Relaxed structures from a DFT study of these cases:
- the reaction [C5H7O2]* + Mo(CO)6 → [C5H7O2]Mo(CO)5* + CO at a full inhibitor layer of acetylacetone (enol) (bound by Hacac + NH2* → C5H7O2* + NH3; 3.4 per nm²), less one molecule per cell, on amorphous Si3N4 with 4.3 NH2 and 4.3 NH per nm²
- the reaction Mo(CO)6 → MoC6O6(NH2)* (in which the surface's Si-N bond parts, with what it took from the surface in brackets) at a full inhibitor layer of acetylacetone (enol) (bound by Hacac + NH2* → C5H7O2* + NH3; 3.4 per nm²), less one molecule per cell, on amorphous Si3N4 with 4.3 NH2 and 4.3 NH per nm²
- Mo(CO)6 adsorbed on a full inhibitor layer of acetylacetone (enol) (bound by Hacac + NH2* → C5H7O2* + NH3; 3.4 per nm²), less one molecule per cell, on amorphous Si3N4 with 4.3 NH2 and 4.3 NH per nm²
- the reaction Mo(CO)6 → Mo(CO)5* + CO at a full inhibitor layer of acetylacetone (enol) (bound by Hacac + NH2* → C5H7O2* + NH3; 3.4 per nm²), less one molecule per cell, on amorphous Si3N4 with 4.3 NH2 and 4.3 NH per nm²
- the reaction [C5H7O2]* + Mo(CO)6 → [C5H7O2]Mo(CO)5* + CO at a full inhibitor layer of acetylacetone (enol) (bound by Hacac + NH2* → C5H7O2* + NH3; 3.4 per nm²) on amorphous Si3N4 with 4.3 NH2 and 4.3 NH per nm²
- Mo(CO)6 adsorbed on a full inhibitor layer of acetylacetone (enol) (bound by Hacac + NH2* → C5H7O2* + NH3; 3.4 per nm²) on amorphous Si3N4 with 4.3 NH2 and 4.3 NH per nm²
- the reaction Mo(CO)6 → MoC6O6(NH2)* (in which the surface's Si-N bond parts, with what it took from the surface in brackets) at a full inhibitor layer of acetylacetone (enol) (bound by Hacac + NH2* → C5H7O2* + NH3; 3.4 per nm²) on amorphous Si3N4 with 4.3 NH2 and 4.3 NH per nm²
- the reaction Mo(CO)6 → Mo(CO)5* + CO at a full inhibitor layer of acetylacetone (enol) (bound by Hacac + NH2* → C5H7O2* + NH3; 3.4 per nm²) on amorphous Si3N4 with 4.3 NH2 and 4.3 NH per nm²

They can include metastable forms and reference structures, such as a clean host or a free molecule. Learned potentials proposed many of the starting structures, and made any amorphous part.

A slab (C25H48MoN42O13Si31), relaxed in r2SCAN+rVV10 with the first 39 atoms held:
160
Lattice="10.7284 0 0 0.5929 10.8538 0 0 0 32.5" pbc="T T F"
H 2.188 4.547 6
H 5.754 2.33 6.18
H 10.494 4.261 6.169
H 3.997 7.335 6.398
H 6.981 8.052 6.418
H 3.483 2.948 6.589
H 6.258 10.457 6.727
H 5.228 4.859 6.786
Si 1.007 4.577 6.898
H 1.956 8.568 7.009
H 10.335 1.802 7.179
N 3.734 6.919 7.282
Si 5.192 1.868 7.478
N 3.711 2.662 7.536
N 8.811 6.255 7.483
H 2.967 10.382 7.474
N 5.474 0.144 7.553
H 8.732 0.884 7.606
H 11.187 8.916 7.608
N 0.959 6.191 7.706
Si 7.428 7.49 7.714
N 8.138 0.096 7.828
Si 4.791 5.75 7.882
Si 2.231 7.385 7.867
N 10.335 8.554 8.019
N 1.193 3.546 8.275
Si 10.277 6.88 8.401
N 3.258 10.443 8.433
Si 10.619 2.415 8.501
N 6.178 6.616 8.522
Si 6.697 0.455 8.707
N 6.376 2.136 8.839
Si 2.889 3.427 8.774
Si 9.291 9.658 8.783
Si 8.696 4.95 8.914
N 7.897 8.588 8.904
N 9.094 3.269 8.985
N 3.942 4.813 9.137
N 2.371 7.853 9.543
Si 2.264 0.798 9.613
N 0.544 1.134 9.553
Si 3.49 9.263 9.636
Si 7.494 3.026 9.836
N 9.793 5.968 9.783
N 7.276 4.739 9.898
N 3.066 2.275 10.007
N 4.989 8.638 10.016
Si 6.648 8.92 10.045
Si 6.43 6.202 10.216
N 7.116 10.532 10.346
N 9.661 10.513 10.315
Si 3.934 5.098 10.825
N 3.431 10.57 10.804
Si 10.542 0.259 10.895
Si 1.972 7.074 11.108
N 7.051 7.588 11.096
N 5.018 6.29 11.244
N 2.319 5.343 11.332
N 7.772 2.428 11.443
Si 10.03 5.756 11.443
Si 8.442 10.346 11.514
Si 3.665 2.454 11.621
N 4.658 3.793 11.6
Si 4.715 7.954 11.633
N 0.98 9.688 11.641
N 11.112 7.057 11.731
N 10.522 4.108 11.758
N 3.047 7.991 12.138
N 4.752 1.271 12.197
N 10.505 1.368 12.252
Si 9.429 2.772 12.264
Si 1.414 4.23 12.342
Si 4.398 10.701 12.254
Si 10.658 8.564 12.429
N 8.976 8.865 12.373
Si 6.448 1.724 12.525
H 5.094 4.063 12.471
N 8.739 6.036 12.532
Si 7.939 7.517 12.527
N 2.229 2.712 12.605
N 5.303 9.285 12.593
N 7.411 0.39 12.912
Si 2.165 9.344 12.868
Si 1.285 1.371 13.201
H 8.537 5.273 13.178
N 2.957 10.831 13.309
H 5.332 9.079 13.595
O 6.224 2.861 13.725
H 7.733 10.656 13.692
N 9.023 3.298 13.82
H 3.569 6.008 13.849
O 1.139 4.838 13.9
O 7.014 7.594 13.921
N 0.892 8.749 13.882
H 3.755 4.275 14.205
H 8.443 2.739 14.423
H 9.733 3.757 14.39
H 6.138 5.245 14.427
C 3.401 5.232 14.601
H 1.032 8.021 14.572
O 0.742 1.611 14.755
H 10.32 10.503 14.78
C 1.957 5.107 14.917
C 6.301 3.194 15.012
O 4.423 8.114 14.968
O 5.613 0.29 15.068
H 9.243 6.682 15.142
H 9.355 8.44 15.052
H 9.111 1.224 15.175
C 6.56 4.644 15.232
C 7.369 7.709 15.21
H 7.64 4.814 15.251
H 3.327 1.193 15.392
H 3.973 5.483 15.488
C 8.819 7.614 15.526
C 9.191 0.208 15.55
H 8.801 10.63 15.715
C 1.291 1.3 15.937
H 2.807 2.782 15.962
O 9.948 4.65 16.047
C 5.017 8.072 16.049
C 5.878 0.941 16.083
C 2.704 1.707 16.13
C 6.194 2.351 16.073
H 6.163 4.977 16.189
C 1.51 5.244 16.197
C 6.445 7.894 16.191
H 8.989 7.664 16.6
C 10.907 5.02 16.724
C 9.958 0.179 16.823
C 0.572 0.678 16.912
H 2.269 5.496 16.928
H 6.325 2.823 17.039
H 3.058 1.465 17.13
H 6.842 7.927 17.197
H 3.52 9.039 17.22
C 4.209 8.197 17.318
C 5.88 0.29 17.442
H 3.586 7.306 17.426
H 5.817 10.279 17.444
H 7.492 10.802 17.663
O 9.98 10.525 17.813
H 1.068 0.527 17.862
H 5.598 0.986 18.232
C 10.745 5.243 18.206
H 4.808 8.303 18.221
H 9.696 5.173 18.484
H 0.423 6.213 18.503
H 0.585 4.487 18.757
O 8.256 7.699 19.593
O 2.027 8.168 19.648
C 8.988 8.575 19.723
C 1.138 8.894 19.714
Mo 10.279 10.14 19.977
C 0.219 0.862 20.282
C 8.095 0.512 20.397
O 0.93 1.736 20.502
O 7.218 1.186 20.693
C 10.396 9.732 21.902
O 10.468 9.494 23.026

A slab (C21H43MoN43O12Si31), relaxed in r2SCAN+rVV10 with the first 39 atoms held:
151
Lattice="10.7284 0 0 0.5929 10.8538 0 0 0 27.5" pbc="T T F"
H 2.188 4.547 6
H 5.754 2.33 6.18
H 10.494 4.261 6.169
H 3.997 7.335 6.398
H 6.981 8.052 6.417
H 3.483 2.948 6.589
H 6.258 10.457 6.727
H 5.228 4.859 6.786
Si 1.007 4.577 6.898
H 1.956 8.568 7.009
H 10.335 1.802 7.178
N 3.734 6.919 7.282
Si 5.192 1.868 7.478
N 3.711 2.662 7.536
N 8.811 6.255 7.483
H 2.967 10.382 7.474
N 5.474 0.144 7.553
H 8.732 0.884 7.605
H 11.187 8.916 7.608
N 0.959 6.191 7.706
Si 7.428 7.49 7.714
N 8.138 0.096 7.828
Si 4.791 5.75 7.882
Si 2.231 7.385 7.867
N 10.335 8.554 8.019
N 1.193 3.546 8.275
Si 10.277 6.88 8.401
N 3.258 10.443 8.433
Si 10.619 2.415 8.501
N 6.178 6.616 8.522
Si 6.697 0.455 8.707
N 6.376 2.136 8.839
Si 2.889 3.427 8.774
Si 9.291 9.658 8.783
Si 8.696 4.95 8.914
N 7.897 8.588 8.904
N 9.094 3.269 8.985
N 3.942 4.813 9.137
N 2.371 7.853 9.543
N 0.538 1.129 9.548
Si 2.258 0.797 9.608
Si 3.485 9.263 9.632
Si 7.501 3.027 9.841
N 9.79 5.968 9.794
N 7.275 4.74 9.893
N 3.065 2.267 10.002
N 4.986 8.643 10.013
Si 6.646 8.922 10.041
Si 6.428 6.2 10.215
N 9.657 10.499 10.316
N 7.113 10.533 10.351
Si 3.935 5.093 10.826
N 3.418 10.567 10.8
Si 10.536 0.251 10.891
Si 1.962 7.071 11.107
N 7.05 7.588 11.094
N 5.014 6.292 11.237
N 2.313 5.341 11.314
N 7.8 2.455 11.45
Si 10.015 5.758 11.462
Si 8.438 10.328 11.519
Si 3.671 2.448 11.615
N 4.654 3.787 11.585
Si 4.699 7.95 11.62
N 0.976 9.681 11.64
N 11.105 7.052 11.747
N 10.507 4.122 11.819
N 3.037 7.985 12.14
N 4.748 1.263 12.224
N 10.512 1.359 12.243
Si 4.389 10.699 12.239
Si 9.438 2.756 12.304
Si 1.426 4.235 12.342
H 5.171 3.986 12.44
Si 10.656 8.565 12.442
N 8.976 8.857 12.378
Si 6.47 1.755 12.537
Si 7.921 7.529 12.532
N 2.228 2.711 12.591
N 8.715 6.041 12.555
N 5.282 9.276 12.593
N 7.396 0.372 12.892
Si 2.157 9.344 12.871
Si 1.285 1.372 13.187
H 8.539 5.347 13.271
N 2.955 10.829 13.309
H 5.256 9.042 13.587
H 3.74 6.019 13.743
N 6.229 2.884 13.795
H 8.071 10.795 13.801
N 9.068 3.107 13.943
O 1.242 4.884 13.894
O 6.989 7.637 13.932
N 0.886 8.761 13.894
H 3.84 4.295 14.119
H 7.096 3.267 14.165
H 9.698 3.762 14.406
H 9.009 2.281 14.54
H 5.556 2.644 14.507
C 3.541 5.269 14.512
H 1.032 8.025 14.574
O 0.767 1.664 14.737
C 2.093 5.246 14.844
O 4.34 8.215 15.015
H 9.28 7.095 15.051
H 9.287 8.866 15.084
C 7.345 7.982 15.169
H 3.334 1.09 15.403
H 4.145 5.513 15.383
O 7.095 5.191 15.526
C 8.8 7.973 15.488
O 9.084 0.691 15.827
C 1.283 1.298 15.908
H 2.869 2.701 15.976
O 10.068 5.03 16.025
C 4.996 8.414 16.04
C 2.72 1.628 16.132
C 1.653 5.591 16.089
C 6.435 8.321 16.131
C 6.994 4.602 16.494
O 6.022 0.893 16.645
C 0.31 5.508 16.613
H 8.957 7.954 16.565
C 9.834 0.358 16.741
C 0.515 0.692 16.847
H 2.416 5.937 16.775
H 3.038 1.363 17.139
H 6.862 8.549 17.1
H 3.234 8.996 17.104
C 6.333 1.836 17.207
C 4.277 8.771 17.323
H 8.826 10.193 17.748
H 1.003 0.441 17.781
H 4.752 9.623 17.814
C 9.88 10.411 17.908
C 10.88 6.046 18.022
H 4.329 7.931 18.024
H 10.437 9.478 18.027
H 0.587 7.045 18.106
C 8.791 3.175 18.319
Mo 6.764 3.56 18.258
C 4.771 4.001 18.346
H 9.828 6.074 18.298
O 9.905 2.979 18.456
O 3.662 4.266 18.453
H 0.692 5.404 18.723
H 9.412 0.118 18.838
C 7.112 5.308 19.262
O 7.291 6.303 19.798
C 6.579 2.519 20.01
O 6.483 1.928 20.984

A slab (C21H43MoN43O12Si31), relaxed in r2SCAN+rVV10 with the first 39 atoms held:
151
Lattice="10.7284 0 0 0.5929 10.8538 0 0 0 27.5" pbc="T T F"
H 2.188 4.547 6
H 5.754 2.33 6.18
H 10.494 4.261 6.169
H 3.997 7.335 6.398
H 6.981 8.052 6.417
H 3.483 2.948 6.589
H 6.258 10.457 6.727
H 5.228 4.859 6.786
Si 1.007 4.577 6.898
H 1.956 8.568 7.009
H 10.335 1.802 7.178
N 3.734 6.919 7.282
Si 5.192 1.868 7.478
N 3.711 2.662 7.536
N 8.811 6.255 7.483
H 2.967 10.382 7.474
N 5.474 0.144 7.553
H 8.732 0.884 7.605
H 11.187 8.916 7.608
N 0.959 6.191 7.706
Si 7.428 7.49 7.714
N 8.138 0.096 7.828
Si 4.791 5.75 7.882
Si 2.231 7.385 7.867
N 10.335 8.554 8.019
N 1.193 3.546 8.275
Si 10.277 6.88 8.401
N 3.258 10.443 8.433
Si 10.619 2.415 8.501
N 6.178 6.616 8.522
Si 6.697 0.455 8.707
N 6.376 2.136 8.839
Si 2.889 3.427 8.774
Si 9.291 9.658 8.783
Si 8.696 4.95 8.914
N 7.897 8.588 8.904
N 9.094 3.269 8.985
N 3.942 4.813 9.137
N 2.371 7.853 9.543
Si 2.258 0.797 9.61
N 0.537 1.134 9.555
Si 3.486 9.263 9.632
Si 7.502 3.025 9.84
N 9.791 5.967 9.792
N 7.276 4.738 9.896
N 3.065 2.266 10.001
N 4.986 8.641 10.011
Si 6.645 8.919 10.04
Si 6.426 6.199 10.216
N 7.108 10.531 10.346
N 9.654 10.513 10.318
Si 3.931 5.096 10.825
N 3.422 10.567 10.798
Si 10.536 0.258 10.898
Si 1.963 7.076 11.108
N 7.049 7.587 11.094
N 5.012 6.294 11.238
N 2.311 5.346 11.317
N 7.803 2.441 11.45
Si 10.018 5.761 11.459
Si 8.431 10.342 11.513
Si 3.665 2.449 11.616
N 4.649 3.787 11.579
Si 4.703 7.954 11.621
N 0.975 9.684 11.634
N 11.103 7.06 11.743
N 10.513 4.123 11.811
N 3.038 7.992 12.141
N 4.744 1.265 12.229
Si 4.388 10.697 12.24
N 10.508 1.362 12.262
Si 9.443 2.767 12.292
Si 1.428 4.24 12.35
H 5.16 3.987 12.437
Si 10.649 8.571 12.435
N 8.965 8.866 12.375
Si 6.461 1.764 12.532
N 8.718 6.042 12.548
Si 7.918 7.526 12.535
N 2.226 2.713 12.593
N 5.287 9.278 12.6
N 7.397 0.388 12.907
Si 2.155 9.35 12.871
Si 1.289 1.375 13.205
H 8.556 5.342 13.264
N 2.957 10.831 13.303
H 5.222 9.034 13.596
H 3.689 6.106 13.733
H 7.801 10.656 13.71
N 6.215 2.906 13.777
N 9.05 3.178 13.91
O 1.232 4.88 13.897
O 6.985 7.618 13.932
N 0.875 8.78 13.887
H 7.028 3.406 14.113
H 3.844 4.384 14.107
H 9.734 3.725 14.434
H 8.767 2.397 14.489
H 5.522 2.723 14.487
C 3.519 5.35 14.502
H 1.001 8.084 14.612
O 0.804 1.625 14.776
C 2.075 5.275 14.848
H 9.518 0.047 14.91
O 4.361 8.296 15.027
H 9.361 8.558 14.953
H 3.492 1.605 15.148
H 9.179 6.822 15.202
C 7.352 7.903 15.188
H 4.122 5.606 15.37
C 8.799 7.801 15.504
O 7.102 5.12 15.617
C 1.52 1.256 15.865
C 9.34 0.209 15.976
C 2.862 1.89 15.997
H 2.753 2.978 15.993
H 9.247 1.287 16.127
O 10.105 4.844 16.068
C 1.632 5.598 16.094
C 5.009 8.332 16.076
C 6.45 8.232 16.158
H 9.02 10.556 16.282
O 6.058 0.868 16.645
C 7.029 4.53 16.591
C 0.3 5.431 16.637
H 8.998 7.954 16.562
C 1.044 0.379 16.773
H 2.38 5.989 16.772
C 11.089 10.529 16.781
H 3.348 1.58 16.92
H 6.879 8.381 17.142
H 3.22 8.618 17.226
C 6.345 1.791 17.257
C 4.285 8.467 17.395
O 10.947 9.535 17.489
H 1.701 0.117 17.592
C 10.826 6.027 18.009
H 11.015 7.105 17.982
H 4.438 7.567 17.999
H 4.694 9.299 17.974
Mo 6.792 3.478 18.335
C 8.81 3.008 18.379
C 4.814 3.985 18.382
O 3.714 4.293 18.449
H 9.809 5.844 18.351
O 9.914 2.746 18.467
H 0.808 5.594 18.718
C 7.172 5.213 19.37
O 7.352 6.199 19.915
C 6.546 2.433 20.089
O 6.4 1.849 21.058

A slab (C21H43MoN43O12Si31), relaxed in r2SCAN+rVV10 with the first 39 atoms held:
151
Lattice="10.7284 0 0 0.5929 10.8538 0 0 0 27.5" pbc="T T F"
H 2.188 4.547 6
H 5.754 2.33 6.18
H 10.494 4.261 6.169
H 3.997 7.335 6.398
H 6.981 8.052 6.417
H 3.483 2.948 6.589
H 6.258 10.457 6.727
H 5.228 4.859 6.786
Si 1.007 4.577 6.898
H 1.956 8.568 7.009
H 10.335 1.802 7.178
N 3.734 6.919 7.282
Si 5.192 1.868 7.478
N 3.711 2.662 7.536
N 8.811 6.255 7.483
H 2.967 10.382 7.474
N 5.474 0.144 7.553
H 8.732 0.884 7.605
H 11.187 8.916 7.608
N 0.959 6.191 7.706
Si 7.428 7.49 7.714
N 8.138 0.096 7.828
Si 4.791 5.75 7.882
Si 2.231 7.385 7.867
N 10.335 8.554 8.019
N 1.193 3.546 8.275
Si 10.277 6.88 8.401
N 3.258 10.443 8.433
Si 10.619 2.415 8.501
N 6.178 6.616 8.522
Si 6.697 0.455 8.707
N 6.376 2.136 8.839
Si 2.889 3.427 8.774
Si 9.291 9.658 8.783
Si 8.696 4.95 8.914
N 7.897 8.588 8.904
N 9.094 3.269 8.985
N 3.942 4.813 9.137
N 2.371 7.853 9.543
Si 2.258 0.797 9.61
N 0.537 1.134 9.556
Si 3.486 9.263 9.632
Si 7.502 3.025 9.84
N 9.791 5.967 9.792
N 7.276 4.738 9.896
N 3.065 2.266 10.001
N 4.986 8.642 10.012
Si 6.645 8.918 10.04
Si 6.427 6.199 10.216
N 7.108 10.531 10.346
N 9.654 10.513 10.318
Si 3.931 5.097 10.825
N 3.422 10.567 10.799
Si 10.536 0.258 10.899
Si 1.963 7.076 11.108
N 7.049 7.587 11.094
N 5.012 6.294 11.238
N 2.312 5.346 11.316
N 7.803 2.442 11.451
Si 10.018 5.761 11.459
Si 8.431 10.341 11.513
Si 3.666 2.449 11.615
N 4.649 3.787 11.579
Si 4.702 7.954 11.622
N 0.975 9.684 11.635
N 11.104 7.06 11.743
N 10.514 4.123 11.812
N 3.037 7.992 12.141
N 4.744 1.265 12.229
Si 4.387 10.698 12.24
N 10.507 1.362 12.263
Si 9.443 2.768 12.293
Si 1.429 4.24 12.349
H 5.159 3.989 12.437
Si 10.649 8.571 12.436
N 8.965 8.866 12.376
Si 6.461 1.763 12.534
N 8.718 6.042 12.549
Si 7.918 7.526 12.535
N 2.227 2.713 12.593
N 5.287 9.278 12.599
N 7.398 0.387 12.906
Si 2.154 9.35 12.872
Si 1.289 1.376 13.206
H 8.557 5.343 13.266
N 2.957 10.831 13.304
H 5.222 9.034 13.594
H 3.7 6.094 13.73
H 7.804 10.656 13.71
N 6.214 2.901 13.781
N 9.05 3.182 13.911
O 1.234 4.882 13.896
O 6.983 7.617 13.931
N 0.874 8.779 13.888
H 7.023 3.406 14.118
H 3.842 4.371 14.107
H 9.736 3.729 14.432
H 8.765 2.403 14.491
H 5.518 2.72 14.488
C 3.524 5.339 14.5
H 1.001 8.083 14.612
O 0.804 1.63 14.776
C 2.08 5.275 14.845
H 9.514 0.072 14.909
O 4.352 8.284 15.02
H 9.355 8.565 14.951
H 3.489 1.618 15.153
H 9.173 6.832 15.214
C 7.345 7.911 15.186
H 4.128 5.593 15.368
C 8.792 7.813 15.507
O 7.1 5.121 15.612
C 1.517 1.261 15.867
C 9.333 0.221 15.976
C 2.858 1.897 16.004
H 2.746 2.985 16.006
H 9.238 1.298 16.139
O 10.108 4.861 16.066
C 1.638 5.604 16.09
C 5 8.341 16.068
C 6.441 8.244 16.152
H 9.013 10.564 16.275
C 7.034 4.548 16.596
C 0.305 5.447 16.633
H 8.988 7.975 16.564
O 6.059 0.891 16.729
C 1.037 0.385 16.774
H 2.387 5.993 16.767
C 11.081 10.537 16.78
H 3.345 1.583 16.925
H 6.868 8.404 17.135
H 3.206 8.617 17.213
C 6.352 1.827 17.318
C 4.275 8.506 17.383
O 10.936 9.543 17.487
H 1.692 0.122 17.595
H 4.659 9.379 17.919
C 10.832 6.053 18
H 11.026 7.129 17.967
H 4.462 7.642 18.028
H 9.814 5.877 18.342
C 8.826 3.051 18.397
Mo 6.809 3.531 18.363
C 4.831 4.037 18.409
O 9.929 2.78 18.472
O 3.73 4.343 18.468
H 0.811 5.62 18.712
C 7.2 5.284 19.365
O 7.387 6.275 19.898
C 6.571 2.516 20.135
O 6.43 1.956 21.119

A slab (C15H43N43O6Si31), relaxed in r2SCAN+rVV10 with the first 39 atoms held:
138
Lattice="10.7284 0 0 0.5929 10.8538 0 0 0 27.5" pbc="T T F"
H 2.188 4.547 6
H 5.754 2.33 6.18
H 10.494 4.261 6.169
H 3.997 7.335 6.398
H 6.981 8.052 6.417
H 3.483 2.948 6.589
H 6.258 10.457 6.727
H 5.228 4.859 6.786
Si 1.007 4.577 6.898
H 1.956 8.568 7.009
H 10.335 1.802 7.178
N 3.734 6.919 7.282
Si 5.192 1.868 7.478
N 3.711 2.662 7.536
N 8.811 6.255 7.483
H 2.967 10.382 7.474
N 5.474 0.144 7.553
H 8.732 0.884 7.605
H 11.187 8.916 7.608
N 0.959 6.191 7.706
Si 7.428 7.49 7.714
N 8.138 0.096 7.828
Si 4.791 5.75 7.882
Si 2.231 7.385 7.867
N 10.335 8.554 8.019
N 1.193 3.546 8.275
Si 10.277 6.88 8.401
N 3.258 10.443 8.433
Si 10.619 2.415 8.501
N 6.178 6.616 8.522
Si 6.697 0.455 8.707
N 6.376 2.136 8.839
Si 2.889 3.427 8.774
Si 9.291 9.658 8.783
Si 8.696 4.95 8.914
N 7.897 8.588 8.904
N 9.094 3.269 8.985
N 3.942 4.813 9.137
N 2.371 7.853 9.543
Si 2.257 0.797 9.61
N 0.536 1.132 9.556
Si 3.485 9.263 9.632
Si 7.501 3.026 9.841
N 9.794 5.966 9.79
N 7.275 4.738 9.894
N 3.065 2.266 10.002
N 4.986 8.641 10.011
Si 6.645 8.918 10.039
Si 6.426 6.198 10.215
N 7.106 10.53 10.346
N 9.652 10.509 10.321
Si 3.931 5.097 10.825
N 3.423 10.568 10.799
Si 10.535 0.257 10.901
Si 1.961 7.078 11.109
N 7.053 7.585 11.088
N 5.013 6.294 11.238
N 2.312 5.347 11.315
N 7.802 2.45 11.454
Si 10.022 5.76 11.456
Si 8.427 10.34 11.516
Si 3.666 2.449 11.617
N 4.651 3.787 11.58
Si 4.7 7.954 11.621
N 0.972 9.684 11.639
N 11.102 7.062 11.743
N 10.517 4.123 11.811
N 3.036 7.993 12.141
N 4.747 1.268 12.235
Si 4.39 10.698 12.241
N 10.507 1.363 12.262
Si 9.444 2.77 12.296
H 5.154 3.993 12.44
Si 1.431 4.24 12.351
Si 10.645 8.572 12.442
N 8.957 8.864 12.388
Si 6.464 1.775 12.544
N 8.718 6.034 12.54
Si 7.914 7.516 12.531
N 2.228 2.711 12.593
N 5.29 9.277 12.598
N 7.4 0.393 12.906
Si 2.153 9.349 12.876
Si 1.288 1.374 13.206
H 8.566 5.332 13.256
N 2.959 10.83 13.303
H 5.22 9.031 13.592
H 7.82 10.664 13.713
N 6.214 2.907 13.803
H 3.707 6.081 13.756
N 9.052 3.183 13.912
O 1.242 4.882 13.895
O 6.956 7.566 13.914
N 0.872 8.78 13.892
H 3.846 4.349 14.09
H 7.025 3.392 14.169
H 9.737 3.731 14.437
H 8.77 2.407 14.496
H 5.516 2.704 14.503
C 3.533 5.308 14.508
H 0.995 8.096 14.628
O 0.807 1.62 14.778
H 9.477 0.102 14.913
C 2.091 5.238 14.858
O 4.32 8.268 14.994
H 9.304 8.452 14.982
H 3.477 1.626 15.123
H 9.139 6.711 15.221
C 7.299 7.78 15.192
H 4.144 5.533 15.379
C 8.744 7.684 15.523
C 1.523 1.223 15.859
C 9.321 0.206 15.99
C 2.865 1.855 16.001
O 10.115 4.813 16.026
H 2.748 2.942 16.055
C 1.65 5.524 16.113
C 4.943 8.213 16.056
H 9.236 1.273 16.208
C 6.379 8.055 16.161
H 9.005 10.538 16.288
C 0.304 5.369 16.631
H 8.93 7.831 16.583
C 1.043 0.327 16.746
C 11.085 10.476 16.738
H 2.398 5.887 16.806
H 3.376 1.503 16.895
H 6.79 8.142 17.159
H 3.133 8.463 17.182
C 4.196 8.317 17.364
O 10.958 9.445 17.393
H 1.705 0.035 17.551
C 10.804 5.939 18.009
H 10.979 7.019 17.997
H 4.354 7.414 17.962
H 4.586 9.148 17.958
H 9.786 5.731 18.333
H 0.783 5.508 18.722

A slab (C15H43N43O6Si31), relaxed in r2SCAN+rVV10 with the first 39 atoms held:
138
Lattice="10.7284 0 0 0.5929 10.8538 0 0 0 27.5" pbc="T T F"
H 2.188 4.547 6
H 5.754 2.33 6.18
H 10.494 4.261 6.169
H 3.997 7.335 6.398
H 6.981 8.052 6.417
H 3.483 2.948 6.589
H 6.258 10.457 6.727
H 5.228 4.859 6.786
Si 1.007 4.577 6.898
H 1.956 8.568 7.009
H 10.335 1.802 7.178
N 3.734 6.919 7.282
Si 5.192 1.868 7.478
N 3.711 2.662 7.536
N 8.811 6.255 7.483
H 2.967 10.382 7.474
N 5.474 0.144 7.553
H 8.732 0.884 7.605
H 11.187 8.916 7.608
N 0.959 6.191 7.706
Si 7.428 7.49 7.714
N 8.138 0.096 7.828
Si 4.791 5.75 7.882
Si 2.231 7.385 7.867
N 10.335 8.554 8.019
N 1.193 3.546 8.275
Si 10.277 6.88 8.401
N 3.258 10.443 8.433
Si 10.619 2.415 8.501
N 6.178 6.616 8.522
Si 6.697 0.455 8.707
N 6.376 2.136 8.839
Si 2.889 3.427 8.774
Si 9.291 9.658 8.783
Si 8.696 4.95 8.914
N 7.897 8.588 8.904
N 9.094 3.269 8.985
N 3.942 4.813 9.137
N 2.371 7.853 9.543
N 0.536 1.125 9.546
Si 2.257 0.796 9.61
Si 3.486 9.263 9.633
Si 7.5 3.029 9.84
N 9.793 5.966 9.791
N 7.274 4.741 9.89
N 3.063 2.267 10.003
N 4.986 8.642 10.016
Si 6.646 8.922 10.042
Si 6.428 6.2 10.213
N 9.654 10.489 10.319
N 7.112 10.533 10.355
Si 3.938 5.092 10.826
N 3.42 10.567 10.804
Si 10.532 0.247 10.889
Si 1.965 7.07 11.107
N 7.052 7.587 11.092
N 5.016 6.291 11.238
N 2.317 5.34 11.313
N 7.798 2.467 11.451
Si 10.024 5.755 11.455
Si 8.433 10.319 11.526
Si 3.673 2.446 11.616
N 4.655 3.785 11.587
Si 4.7 7.949 11.623
N 0.974 9.682 11.646
N 11.109 7.051 11.746
N 10.518 4.121 11.81
N 3.037 7.984 12.142
N 4.752 1.264 12.228
N 10.507 1.361 12.234
Si 4.394 10.699 12.244
Si 9.44 2.763 12.293
Si 1.432 4.234 12.341
H 5.168 3.984 12.444
Si 10.657 8.561 12.445
N 8.976 8.847 12.388
Si 6.476 1.761 12.546
N 8.72 6.029 12.541
Si 7.925 7.514 12.526
N 2.229 2.707 12.595
N 5.282 9.272 12.599
N 7.373 0.357 12.891
Si 2.157 9.342 12.873
Si 1.28 1.368 13.182
H 8.522 5.311 13.229
N 2.955 10.829 13.314
H 5.267 9.04 13.594
H 7.633 0.048 13.818
N 6.23 2.882 13.818
H 3.736 5.997 13.779
N 9.06 3.132 13.922
O 1.254 4.883 13.896
O 6.982 7.572 13.925
N 0.889 8.754 13.897
H 3.855 4.263 14.104
H 7.085 3.281 14.2
H 9.698 3.77 14.395
H 8.966 2.311 14.519
H 5.57 2.613 14.533
C 3.551 5.223 14.529
H 1.036 8.015 14.574
O 0.723 1.658 14.718
C 2.106 5.172 14.868
H 9.3 6.942 15.018
O 4.359 8.183 15.024
H 9.258 8.711 15.107
C 7.344 7.791 15.188
H 4.163 5.437 15.402
H 3.209 1.019 15.526
C 8.802 7.791 15.491
O 8.992 0.605 15.615
C 1.155 1.315 15.925
H 2.789 2.661 16.033
O 10.074 4.928 15.981
C 1.67 5.407 16.141
C 4.999 8.18 16.077
C 2.589 1.601 16.215
C 6.431 8.023 16.178
C 9.657 0.369 16.62
C 0.319 5.285 16.641
H 8.975 7.74 16.564
C 0.313 0.758 16.834
H 2.434 5.68 16.858
H 2.852 1.352 17.242
H 6.85 8.123 17.172
H 3.207 8.54 17.19
C 4.264 8.368 17.388
H 8.603 10.183 17.518
H 0.736 0.528 17.804
C 9.622 10.465 17.774
H 4.68 9.213 17.942
H 4.385 7.485 18.022
H 10.209 9.573 18.01
C 10.873 5.621 18.11
H 0.526 6.623 18.325
H 9.821 5.555 18.38
H 9.024 0.236 18.671
H 0.721 4.924 18.724
